Relaxed structures from a DFT study of H2O adsorbed on Mo(110) precovered with 6.2 Br per nm²

They can include metastable forms and reference structures, such as a clean host or a free molecule. Learned potentials proposed many of the starting structures, and made any amorphous part.

A slab (Br7H2Mo64O), relaxed in rev-vdW-DF2 with the first 32 atoms held:
74
Lattice="10.9074 0 0 -3.6358 10.2836 0 0 0 22.5" pbc="T T F"
Mo 0 0 6
Mo 2.727 0 6
Mo 5.454 0 6
Mo 8.181 0 6
Mo -0.909 2.571 6
Mo 1.818 2.571 6
Mo 4.545 2.571 6
Mo 7.272 2.571 6
Mo -1.818 5.142 6
Mo 0.909 5.142 6
Mo 3.636 5.142 6
Mo 6.363 5.142 6
Mo -2.727 7.713 6
Mo 0 7.713 6
Mo 2.727 7.713 6
Mo 5.454 7.713 6
Mo 0.909 1.285 8.226
Mo 3.636 1.285 8.226
Mo 6.363 1.285 8.226
Mo 9.089 1.285 8.226
Mo 0 3.856 8.226
Mo 2.727 3.856 8.226
Mo 5.454 3.856 8.226
Mo 8.181 3.856 8.226
Mo -0.909 6.427 8.226
Mo 1.818 6.427 8.226
Mo 4.545 6.427 8.226
Mo 7.272 6.427 8.226
Mo -1.818 8.998 8.226
Mo 0.909 8.998 8.226
Mo 3.636 8.998 8.226
Mo 6.363 8.998 8.226
Mo 10.885 0.015 10.419
Mo 1.818 2.565 10.444
Mo -1.801 5.136 10.45
Mo 5.457 7.714 10.447
Mo 1.829 10.272 10.447
Mo 8.176 0.015 10.471
Mo 4.55 2.571 10.479
Mo 7.274 2.567 10.493
Mo 9.983 2.572 10.471
Mo 0.905 5.141 10.473
Mo 6.365 5.137 10.479
Mo 3.618 5.153 10.45
Mo -2.712 7.704 10.475
Mo -0.006 7.722 10.459
Mo 2.729 7.714 10.469
Mo -0.898 10.274 10.473
Mo 1.785 6.449 12.544
Mo -1.905 9.058 12.543
Mo 0.925 1.329 12.626
Mo 3.696 1.254 12.576
Mo 0.025 3.827 12.563
Mo 5.388 3.904 12.572
Mo 7.318 6.38 12.579
Mo 3.653 8.99 12.567
Mo 6.326 8.967 12.622
Mo 9.168 1.224 12.654
Mo 6.34 1.276 12.716
Mo 2.719 3.841 12.731
Mo 8.18 3.881 12.726
Mo -0.918 6.421 12.736
Mo 4.555 6.438 12.73
Mo 0.906 9.002 12.712
Br 2.417 1.953 14.784
Br 6.516 3.11 14.768
Br -1.03 4.607 14.802
Br 2.899 5.66 14.769
Br 6.231 7.351 14.786
Br -0.767 8.272 14.755
Br 2.641 9.712 14.874
O 9.195 1.146 14.982
H 10.054 0.728 15.198
H 8.501 0.506 15.259

A slab (Br7H2Mo64O), relaxed in rev-vdW-DF2 with the first 32 atoms held:
74
Lattice="10.9074 0 0 -3.6358 10.2836 0 0 0 22.5" pbc="T T F"
Mo 0 0 6
Mo 2.727 0 6
Mo 5.454 0 6
Mo 8.181 0 6
Mo -0.909 2.571 6
Mo 1.818 2.571 6
Mo 4.545 2.571 6
Mo 7.272 2.571 6
Mo -1.818 5.142 6
Mo 0.909 5.142 6
Mo 3.636 5.142 6
Mo 6.363 5.142 6
Mo -2.727 7.713 6
Mo 0 7.713 6
Mo 2.727 7.713 6
Mo 5.454 7.713 6
Mo 0.909 1.285 8.226
Mo 3.636 1.285 8.226
Mo 6.363 1.285 8.226
Mo 9.089 1.285 8.226
Mo 0 3.856 8.226
Mo 2.727 3.856 8.226
Mo 5.454 3.856 8.226
Mo 8.181 3.856 8.226
Mo -0.909 6.427 8.226
Mo 1.818 6.427 8.226
Mo 4.545 6.427 8.226
Mo 7.272 6.427 8.226
Mo -1.818 8.998 8.226
Mo 0.909 8.998 8.226
Mo 3.636 8.998 8.226
Mo 6.363 8.998 8.226
Mo 1.842 2.563 10.426
Mo 7.255 2.583 10.42
Mo -0.022 7.722 10.444
Mo 5.471 7.705 10.45
Mo -0.911 10.264 10.434
Mo 0.004 0.009 10.455
Mo 5.456 0.005 10.474
Mo 8.183 0.004 10.489
Mo -0.907 2.572 10.485
Mo 4.544 2.574 10.458
Mo 0.911 5.137 10.489
Mo 3.632 5.135 10.497
Mo 9.088 5.134 10.455
Mo 6.36 5.151 10.453
Mo 2.727 7.714 10.472
Mo 8.177 7.71 10.469
Mo 3.556 1.324 12.551
Mo 8.984 1.342 12.577
Mo 0.122 3.8 12.575
Mo 5.551 3.781 12.579
Mo 7.285 6.409 12.565
Mo 1.757 6.502 12.561
Mo 3.692 8.936 12.579
Mo -1.827 9.011 12.555
Mo 6.373 1.245 12.705
Mo 0.928 1.254 12.65
Mo 8.158 3.888 12.662
Mo -0.925 6.423 12.728
Mo 4.53 6.446 12.737
Mo 0.918 9.007 12.729
Mo 6.367 8.999 12.728
Mo 2.732 3.884 12.768
Br 10.3 0.607 14.748
Br 4.303 2.664 14.708
Br -1.178 4.551 14.736
Br 2.798 5.76 14.797
Br 6.215 7.196 14.792
Br -0.754 8.229 14.788
Br 2.601 9.789 14.782
H 7.446 2.536 15.436
O 7.251 2.525 16.395
H 8.076 2.206 16.798

A slab (Br7H2Mo64O), relaxed in rev-vdW-DF2 with the first 32 atoms held:
74
Lattice="10.9074 0 0 -3.6358 10.2836 0 0 0 22.5" pbc="T T F"
Mo 0 0 6
Mo 2.727 0 6
Mo 5.454 0 6
Mo 8.181 0 6
Mo -0.909 2.571 6
Mo 1.818 2.571 6
Mo 4.545 2.571 6
Mo 7.272 2.571 6
Mo -1.818 5.142 6
Mo 0.909 5.142 6
Mo 3.636 5.142 6
Mo 6.363 5.142 6
Mo -2.727 7.713 6
Mo 0 7.713 6
Mo 2.727 7.713 6
Mo 5.454 7.713 6
Mo 0.909 1.285 8.226
Mo 3.636 1.285 8.226
Mo 6.363 1.285 8.226
Mo 9.089 1.285 8.226
Mo 0 3.856 8.226
Mo 2.727 3.856 8.226
Mo 5.454 3.856 8.226
Mo 8.181 3.856 8.226
Mo -0.909 6.427 8.226
Mo 1.818 6.427 8.226
Mo 4.545 6.427 8.226
Mo 7.272 6.427 8.226
Mo -1.818 8.998 8.226
Mo 0.909 8.998 8.226
Mo 3.636 8.998 8.226
Mo 6.363 8.998 8.226
Mo 10.904 0.002 10.445
Mo -1.805 5.136 10.439
Mo 0.92 5.151 10.437
Mo 3.621 5.157 10.436
Mo 2.725 7.697 10.434
Mo 1.829 10.272 10.44
Mo 2.72 0.004 10.486
Mo 1.815 2.571 10.457
Mo 4.546 2.57 10.468
Mo 7.289 2.556 10.529
Mo 9.994 2.562 10.464
Mo 6.367 5.142 10.468
Mo -0.006 7.72 10.456
Mo 5.456 7.718 10.467
Mo 8.182 7.706 10.474
Mo 4.546 10.279 10.466
Mo -0.041 3.856 12.523
Mo 1.768 6.475 12.547
Mo 3.746 1.274 12.563
Mo 5.376 3.927 12.552
Mo 7.358 6.34 12.586
Mo -1.831 9.041 12.634
Mo 3.58 9.028 12.552
Mo 9.214 1.178 12.685
Mo 0.943 1.292 12.668
Mo 6.338 1.316 12.748
Mo 2.712 3.869 12.7
Mo -0.918 6.376 12.667
Mo 4.559 6.439 12.706
Mo 0.929 8.955 12.661
Mo 6.424 8.961 12.664
Mo 8.129 3.846 12.753
Br 2.493 2.131 14.734
Br 9.802 2.93 14.74
Br 7.691 0.039 14.755
Br 6.335 3.24 14.826
Br 2.871 5.739 14.765
Br 6.261 7.263 14.781
O -0.851 6.137 14.919
Br -0.371 9.147 14.974
H -1.748 5.862 15.198
H -0.69 7.046 15.294

A slab (Br7Mo64), relaxed in rev-vdW-DF2 with the first 32 atoms held:
71
Lattice="10.9074 0 0 -3.6358 10.2836 0 0 0 22.5" pbc="T T F"
Mo 0 0 6
Mo 2.727 0 6
Mo 5.454 0 6
Mo 8.181 0 6
Mo -0.909 2.571 6
Mo 1.818 2.571 6
Mo 4.545 2.571 6
Mo 7.272 2.571 6
Mo -1.818 5.142 6
Mo 0.909 5.142 6
Mo 3.636 5.142 6
Mo 6.363 5.142 6
Mo -2.727 7.713 6
Mo 0 7.713 6
Mo 2.727 7.713 6
Mo 5.454 7.713 6
Mo 0.909 1.285 8.226
Mo 3.636 1.285 8.226
Mo 6.363 1.285 8.226
Mo 9.089 1.285 8.226
Mo 0 3.856 8.226
Mo 2.727 3.856 8.226
Mo 5.454 3.856 8.226
Mo 8.181 3.856 8.226
Mo -0.909 6.427 8.226
Mo 1.818 6.427 8.226
Mo 4.545 6.427 8.226
Mo 7.272 6.427 8.226
Mo -1.818 8.998 8.226
Mo 0.909 8.998 8.226
Mo 3.636 8.998 8.226
Mo 6.363 8.998 8.226
Mo 10.893 0.01 10.409
Mo 8.177 0.015 10.471
Mo 1.822 2.56 10.45
Mo 4.548 2.57 10.482
Mo 7.258 2.581 10.47
Mo 9.983 2.569 10.471
Mo -1.802 5.132 10.452
Mo 0.907 5.139 10.475
Mo 6.364 5.14 10.482
Mo 3.621 5.152 10.451
Mo -2.717 7.706 10.48
Mo -0.012 7.721 10.454
Mo 2.729 7.715 10.475
Mo 5.465 7.713 10.45
Mo -0.899 10.276 10.48
Mo 1.833 10.272 10.452
Mo 1.775 6.457 12.545
Mo -1.908 9.062 12.54
Mo 9.161 1.235 12.561
Mo 3.7 1.256 12.571
Mo 0.023 3.82 12.562
Mo 5.395 3.898 12.571
Mo 7.32 6.376 12.571
Mo 3.678 8.988 12.562
Mo 0.901 1.323 12.659
Mo 6.357 1.288 12.742
Mo 2.723 3.845 12.737
Mo 8.176 3.861 12.742
Mo -0.914 6.422 12.738
Mo 4.554 6.435 12.737
Mo 0.913 9.005 12.739
Mo 6.325 8.993 12.659
Br 2.426 1.96 14.773
Br 6.508 3.111 14.782
Br -1.035 4.598 14.803
Br 2.897 5.664 14.767
Br 6.23 7.343 14.773
Br -0.785 8.267 14.752
Br 2.591 9.727 14.802
